Relaxed surfaces of MnIr3 (P63/mmc)

Miller indices refer to the conventional cell with roughly a = 5.5 Å, c = 4.3 Å. A slab's termination, or an adsorbate's site, needn't be the most stable one. Unless it was free, the lattice is the bulk crystal's, which may come from another functional.

A (0001) slab with OH added as an adsorbate (HIr48Mn16O, net moment 0.5 μB), relaxed in RPBE with the first 32 atoms held:
66
Lattice="9.478 0 0 0 10.9548 0 0 0 20.8498" pbc="T T F"
Mn 3.15 0 5.917
Ir 7.878 0.004 5.944
Ir 5.537 1.349 5.942
Ir 0.798 1.39 5.942
Ir 3.139 2.734 5.944
Mn 7.889 2.739 5.917
Ir 0.805 4.1 5.947
Ir 5.544 4.116 5.947
Mn 3.15 5.477 5.917
Ir 7.878 5.482 5.944
Ir 5.537 6.826 5.942
Ir 0.798 6.867 5.942
Ir 3.139 8.212 5.944
Mn 7.889 8.216 5.917
Ir 0.805 9.577 5.947
Ir 5.544 9.594 5.947
Ir 1.588 0.003 8.098
Ir 3.94 1.358 8.098
Ir 8.679 1.381 8.098
Mn 1.58 2.741 8.097
Ir 6.327 2.736 8.098
Ir 3.948 4.125 8.098
Ir 8.687 4.091 8.098
Ir 1.588 5.48 8.098
Mn 6.319 5.475 8.097
Ir 3.94 6.835 8.098
Ir 8.679 6.858 8.098
Mn 1.58 8.218 8.097
Ir 6.327 8.213 8.098
Ir 3.948 9.603 8.098
Ir 8.687 9.568 8.098
Mn 6.319 10.953 8.097
Ir 0.799 1.382 10.244
Ir 5.542 1.359 10.248
Ir 3.152 2.736 10.246
Mn 7.896 2.74 10.246
Ir 0.792 4.094 10.249
Mn 3.161 5.479 10.245
Mn 7.905 8.218 10.243
Mn 3.162 10.951 10.243
Ir 5.535 4.124 10.251
Ir 7.892 5.486 10.252
Ir 5.531 6.833 10.251
Ir 0.808 6.87 10.265
Ir 3.14 8.21 10.272
Ir 0.801 9.563 10.258
Ir 5.528 9.603 10.252
Ir 7.892 10.953 10.253
Ir 1.603 0.038 12.389
Mn 6.329 0.004 12.44
Ir 3.943 1.346 12.404
Ir 8.684 1.398 12.404
Mn 1.592 2.737 12.435
Ir 6.339 2.731 12.405
Ir 3.939 4.116 12.4
Ir 8.671 4.097 12.399
Ir 1.599 5.437 12.387
Mn 6.328 5.47 12.436
Ir 3.967 6.816 12.404
Ir 8.665 6.847 12.397
Ir 6.347 8.215 12.4
Ir 3.959 9.604 12.392
Ir 8.661 9.595 12.389
Mn 1.6 8.228 12.612
O 1.498 8.158 14.438
H 1.549 9.034 14.863

A (0001) slab with OH added as an adsorbate (HIr48Mn16O, net moment 0.6 μB), relaxed in RPBE with the first 32 atoms held:
66
Lattice="9.478 0 0 0 10.9548 0 0 0 20.8498" pbc="T T F"
Mn 3.15 0 5.917
Ir 7.878 0.004 5.944
Ir 5.537 1.349 5.942
Ir 0.798 1.39 5.942
Ir 3.139 2.734 5.944
Mn 7.889 2.739 5.917
Ir 0.805 4.1 5.947
Ir 5.544 4.116 5.947
Mn 3.15 5.477 5.917
Ir 7.878 5.482 5.944
Ir 5.537 6.826 5.942
Ir 0.798 6.867 5.942
Ir 3.139 8.212 5.944
Mn 7.889 8.216 5.917
Ir 0.805 9.577 5.947
Ir 5.544 9.594 5.947
Ir 1.588 0.003 8.098
Ir 3.94 1.358 8.098
Ir 8.679 1.381 8.098
Mn 1.58 2.741 8.097
Ir 6.327 2.736 8.098
Ir 3.948 4.125 8.098
Ir 8.687 4.091 8.098
Ir 1.588 5.48 8.098
Mn 6.319 5.475 8.097
Ir 3.94 6.835 8.098
Ir 8.679 6.858 8.098
Mn 1.58 8.218 8.097
Ir 6.327 8.213 8.098
Ir 3.948 9.603 8.098
Ir 8.687 9.568 8.098
Mn 6.319 10.953 8.097
Ir 7.886 0.007 10.245
Ir 0.804 1.377 10.247
Ir 5.541 1.365 10.247
Ir 3.152 2.739 10.245
Mn 7.898 2.752 10.242
Ir 0.786 4.083 10.237
Mn 3.171 5.479 10.239
Ir 5.543 4.13 10.251
Ir 7.893 5.509 10.292
Ir 5.542 6.842 10.253
Ir 0.794 6.859 10.252
Ir 3.141 8.203 10.285
Mn 7.905 8.209 10.253
Ir 0.802 9.561 10.262
Ir 5.526 9.604 10.25
Mn 3.159 10.952 10.251
Ir 1.612 0.029 12.401
Mn 6.318 0.023 12.43
Ir 3.946 1.341 12.403
Ir 8.692 1.407 12.402
Mn 1.6 2.725 12.432
Ir 6.349 2.733 12.4
Ir 3.972 4.112 12.405
Ir 8.697 4.083 12.397
Ir 1.649 5.383 12.365
Mn 6.353 5.488 12.434
Ir 3.969 6.807 12.413
Ir 6.338 8.234 12.408
Ir 3.943 9.591 12.408
Ir 8.598 9.649 12.365
Ir 8.737 6.855 12.463
Mn 1.606 8.187 12.545
O 0.417 7.747 14.11
H 0.758 7.01 14.651

A (0001) slab with OH added as an adsorbate (HIr48Mn16O, net moment 0.2 μB), relaxed in RPBE with the first 32 atoms held:
66
Lattice="9.478 0 0 0 10.9548 0 0 0 20.8498" pbc="T T F"
Mn 3.15 0 5.917
Ir 7.878 0.004 5.944
Ir 5.537 1.349 5.942
Ir 0.798 1.39 5.942
Ir 3.139 2.734 5.944
Mn 7.889 2.739 5.917
Ir 0.805 4.1 5.947
Ir 5.544 4.116 5.947
Mn 3.15 5.477 5.917
Ir 7.878 5.482 5.944
Ir 5.537 6.826 5.942
Ir 0.798 6.867 5.942
Ir 3.139 8.212 5.944
Mn 7.889 8.216 5.917
Ir 0.805 9.577 5.947
Ir 5.544 9.594 5.947
Ir 1.588 0.003 8.098
Ir 3.94 1.358 8.098
Ir 8.679 1.381 8.098
Mn 1.58 2.741 8.097
Ir 6.327 2.736 8.098
Ir 3.948 4.125 8.098
Ir 8.687 4.091 8.098
Ir 1.588 5.48 8.098
Mn 6.319 5.475 8.097
Ir 3.94 6.835 8.098
Ir 8.679 6.858 8.098
Mn 1.58 8.218 8.097
Ir 6.327 8.213 8.098
Ir 3.948 9.603 8.098
Ir 8.687 9.568 8.098
Mn 6.319 10.953 8.097
Ir 7.884 0.001 10.241
Ir 5.535 1.356 10.248
Ir 3.147 2.731 10.247
Mn 7.897 2.737 10.245
Ir 0.788 4.084 10.247
Ir 5.526 4.121 10.249
Mn 3.152 5.477 10.247
Ir 7.887 5.476 10.244
Ir 5.535 6.83 10.241
Mn 7.9 8.213 10.247
Ir 0.808 1.374 10.279
Ir 0.803 6.861 10.282
Ir 3.147 8.216 10.261
Ir 0.794 9.567 10.256
Ir 5.522 9.608 10.276
Mn 3.154 10.949 10.255
Ir 1.563 0.062 12.435
Ir 3.955 1.364 12.4
Ir 8.658 1.386 12.4
Mn 1.581 2.727 12.423
Ir 6.338 2.726 12.408
Ir 3.926 4.104 12.406
Ir 8.659 4.097 12.392
Ir 1.594 5.438 12.409
Mn 6.324 5.455 12.428
Ir 3.962 6.766 12.388
Ir 8.657 6.845 12.414
Ir 6.335 8.178 12.401
Ir 4.003 9.59 12.426
Ir 8.616 9.568 12.381
Mn 6.32 10.95 12.424
Mn 1.55 8.151 12.509
O 2.323 9.497 13.902
H 2.419 9.649 14.856

A (0001) slab with O2H added as an adsorbate (HIr48Mn16O2, net moment 0.4 μB), relaxed in RPBE with the first 32 atoms held:
67
Lattice="9.478 0 0 0 10.9548 0 0 0 20.8498" pbc="T T F"
Mn 3.15 0 5.917
Ir 7.878 0.004 5.944
Ir 5.537 1.349 5.942
Ir 0.798 1.39 5.942
Ir 3.139 2.734 5.944
Mn 7.889 2.739 5.917
Ir 0.805 4.1 5.947
Ir 5.544 4.116 5.947
Mn 3.15 5.477 5.917
Ir 7.878 5.482 5.944
Ir 5.537 6.826 5.942
Ir 0.798 6.867 5.942
Ir 3.139 8.212 5.944
Mn 7.889 8.216 5.917
Ir 0.805 9.577 5.947
Ir 5.544 9.594 5.947
Ir 1.588 0.003 8.098
Ir 3.94 1.358 8.098
Ir 8.679 1.381 8.098
Mn 1.58 2.741 8.097
Ir 6.327 2.736 8.098
Ir 3.948 4.125 8.098
Ir 8.687 4.091 8.098
Ir 1.588 5.48 8.098
Mn 6.319 5.475 8.097
Ir 3.94 6.835 8.098
Ir 8.679 6.858 8.098
Mn 1.58 8.218 8.097
Ir 6.327 8.213 8.098
Ir 3.948 9.603 8.098
Ir 8.687 9.568 8.098
Mn 6.319 10.953 8.097
Ir 5.542 1.358 10.236
Ir 3.15 2.734 10.25
Mn 7.906 2.739 10.236
Ir 0.788 4.082 10.243
Ir 5.536 4.128 10.247
Mn 3.162 5.478 10.246
Mn 7.909 8.218 10.25
Ir 5.533 9.595 10.247
Ir 0.814 1.37 10.274
Ir 7.884 5.492 10.258
Ir 5.541 6.835 10.251
Ir 0.787 6.863 10.258
Ir 3.139 8.208 10.275
Ir 0.807 9.584 10.304
Ir 7.884 10.949 10.256
Mn 3.146 10.952 10.275
Ir 4.016 1.34 12.387
Ir 8.641 1.404 12.383
Mn 1.589 2.749 12.42
Ir 6.345 2.729 12.399
Ir 3.962 4.117 12.401
Ir 8.681 4.101 12.385
Ir 1.644 5.406 12.38
Mn 6.351 5.477 12.42
Ir 3.96 6.803 12.41
Ir 6.297 8.211 12.414
Ir 3.994 9.607 12.383
Mn 6.357 10.951 12.407
Ir 1.598 0.053 12.491
Ir 8.694 6.799 12.48
Mn 1.609 8.172 12.529
Ir 8.622 9.613 12.455
O 0.044 8.226 13.692
O 1.812 0.062 14.468
H 0.928 10.89 14.862

A (0001) slab with O2H added as an adsorbate (HIr48Mn16O2, net moment 1.1 μB), relaxed in RPBE with the first 32 atoms held:
67
Lattice="9.478 0 0 0 10.9548 0 0 0 20.8498" pbc="T T F"
Mn 3.15 0 5.917
Ir 7.878 0.004 5.944
Ir 5.537 1.349 5.942
Ir 0.798 1.39 5.942
Ir 3.139 2.734 5.944
Mn 7.889 2.739 5.917
Ir 0.805 4.1 5.947
Ir 5.544 4.116 5.947
Mn 3.15 5.477 5.917
Ir 7.878 5.482 5.944
Ir 5.537 6.826 5.942
Ir 0.798 6.867 5.942
Ir 3.139 8.212 5.944
Mn 7.889 8.216 5.917
Ir 0.805 9.577 5.947
Ir 5.544 9.594 5.947
Ir 1.588 0.003 8.098
Ir 3.94 1.358 8.098
Ir 8.679 1.381 8.098
Mn 1.58 2.741 8.097
Ir 6.327 2.736 8.098
Ir 3.948 4.125 8.098
Ir 8.687 4.091 8.098
Ir 1.588 5.48 8.098
Mn 6.319 5.475 8.097
Ir 3.94 6.835 8.098
Ir 8.679 6.858 8.098
Mn 1.58 8.218 8.097
Ir 6.327 8.213 8.098
Ir 3.948 9.603 8.098
Ir 8.687 9.568 8.098
Mn 6.319 10.953 8.097
Ir 0.799 1.376 10.248
Ir 5.538 1.361 10.243
Ir 3.148 2.741 10.244
Mn 7.891 2.742 10.24
Mn 7.893 8.215 10.239
Ir 5.525 9.605 10.249
Mn 3.16 10.952 10.24
Ir 7.885 0.002 10.25
Ir 0.791 4.092 10.251
Ir 5.528 4.126 10.254
Mn 3.172 5.499 10.291
Ir 7.888 5.488 10.256
Ir 5.528 6.83 10.273
Ir 0.81 6.862 10.271
Ir 3.148 8.199 10.289
Ir 0.802 9.559 10.262
Ir 1.587 0.034 12.388
Mn 6.321 0.018 12.443
Ir 3.94 1.351 12.404
Ir 8.673 1.404 12.4
Mn 1.57 2.719 12.436
Ir 6.333 2.726 12.404
Ir 3.896 4.071 12.388
Ir 8.662 4.092 12.399
Ir 1.57 5.415 12.387
Mn 6.329 5.466 12.428
Ir 8.664 6.849 12.394
Mn 1.561 8.229 12.448
Ir 6.36 8.262 12.389
Ir 3.961 9.633 12.379
Ir 8.653 9.605 12.384
Ir 3.947 6.837 12.481
O 1.376 8.267 14.067
O 3.888 6.688 14.456
H 3.1 7.18 14.767

A (0001) slab with C added as an adsorbate (CIr48Mn16, net moment 0.7 μB), relaxed in RPBE with the first 32 atoms held:
65
Lattice="9.478 0 0 0 10.9548 0 0 0 20.8498" pbc="T T F"
Mn 3.15 0 5.917
Ir 7.878 0.004 5.944
Ir 5.537 1.349 5.942
Ir 0.798 1.39 5.942
Ir 3.139 2.734 5.944
Mn 7.889 2.739 5.917
Ir 0.805 4.1 5.947
Ir 5.544 4.116 5.947
Mn 3.15 5.477 5.917
Ir 7.878 5.482 5.944
Ir 5.537 6.826 5.942
Ir 0.798 6.867 5.942
Ir 3.139 8.212 5.944
Mn 7.889 8.216 5.917
Ir 0.805 9.577 5.947
Ir 5.544 9.594 5.947
Ir 1.588 0.003 8.098
Ir 3.94 1.358 8.098
Ir 8.679 1.381 8.098
Mn 1.58 2.741 8.097
Ir 6.327 2.736 8.098
Ir 3.948 4.125 8.098
Ir 8.687 4.091 8.098
Ir 1.588 5.48 8.098
Mn 6.319 5.475 8.097
Ir 3.94 6.835 8.098
Ir 8.679 6.858 8.098
Mn 1.58 8.218 8.097
Ir 6.327 8.213 8.098
Ir 3.948 9.603 8.098
Ir 8.687 9.568 8.098
Mn 6.319 10.953 8.097
Ir 7.884 0.003 10.244
Ir 0.798 1.376 10.249
Ir 5.538 1.357 10.25
Mn 3.164 5.477 10.233
Ir 3.155 2.739 10.263
Mn 7.9 2.74 10.256
Ir 0.79 4.097 10.262
Ir 5.522 4.118 10.265
Ir 7.894 5.484 10.253
Ir 5.533 6.841 10.258
Ir 0.802 6.851 10.261
Ir 3.154 8.207 10.261
Mn 7.899 8.214 10.254
Ir 0.786 9.57 10.252
Ir 5.528 9.603 10.251
Mn 3.16 10.95 10.255
Ir 1.604 0.003 12.403
Mn 6.324 0.001 12.433
Ir 3.95 1.324 12.413
Ir 8.678 1.377 12.408
Mn 1.557 2.686 12.418
Ir 6.349 2.71 12.415
Ir 8.66 4.087 12.406
Mn 6.376 5.477 12.426
Ir 8.668 6.889 12.417
Ir 6.348 8.237 12.414
Mn 1.56 8.266 12.43
Ir 3.944 9.611 12.41
Ir 8.675 9.588 12.4
Ir 3.984 4.045 12.475
Ir 1.51 5.479 12.48
Ir 3.993 6.9 12.479
C 3.162 5.476 13.503

A (0001) slab with N added as an adsorbate (Ir48Mn16N, net moment 0.6 μB), relaxed in RPBE with the first 32 atoms held:
65
Lattice="9.478 0 0 0 10.9548 0 0 0 20.8498" pbc="T T F"
Mn 3.15 0 5.917
Ir 7.878 0.004 5.944
Ir 5.537 1.349 5.942
Ir 0.798 1.39 5.942
Ir 3.139 2.734 5.944
Mn 7.889 2.739 5.917
Ir 0.805 4.1 5.947
Ir 5.544 4.116 5.947
Mn 3.15 5.477 5.917
Ir 7.878 5.482 5.944
Ir 5.537 6.826 5.942
Ir 0.798 6.867 5.942
Ir 3.139 8.212 5.944
Mn 7.889 8.216 5.917
Ir 0.805 9.577 5.947
Ir 5.544 9.594 5.947
Ir 1.588 0.003 8.098
Ir 3.94 1.358 8.098
Ir 8.679 1.381 8.098
Mn 1.58 2.741 8.097
Ir 6.327 2.736 8.098
Ir 3.948 4.125 8.098
Ir 8.687 4.091 8.098
Ir 1.588 5.48 8.098
Mn 6.319 5.475 8.097
Ir 3.94 6.835 8.098
Ir 8.679 6.858 8.098
Mn 1.58 8.218 8.097
Ir 6.327 8.213 8.098
Ir 3.948 9.603 8.098
Ir 8.687 9.568 8.098
Mn 6.319 10.953 8.097
Ir 7.881 0.003 10.245
Ir 0.797 1.375 10.247
Ir 5.537 1.356 10.25
Mn 3.162 5.476 10.216
Ir 7.894 5.482 10.249
Ir 0.786 9.572 10.249
Ir 3.156 2.741 10.265
Mn 7.898 2.741 10.255
Ir 0.793 4.101 10.264
Ir 5.519 4.117 10.267
Ir 0.803 6.85 10.263
Ir 5.529 6.84 10.261
Ir 3.156 8.207 10.263
Mn 7.898 8.215 10.254
Ir 5.528 9.603 10.252
Mn 3.159 10.951 10.254
Ir 1.609 0.004 12.401
Mn 6.323 0.001 12.439
Ir 3.947 1.332 12.414
Ir 8.672 1.379 12.404
Mn 1.55 2.677 12.419
Ir 6.343 2.718 12.417
Ir 8.67 4.091 12.408
Mn 6.386 5.475 12.424
Ir 8.675 6.884 12.418
Ir 6.343 8.229 12.416
Mn 1.554 8.276 12.425
Ir 3.941 9.603 12.412
Ir 8.667 9.59 12.396
Ir 3.976 4.057 12.476
Ir 1.522 5.48 12.48
Ir 3.985 6.891 12.478
N 3.163 5.477 13.533
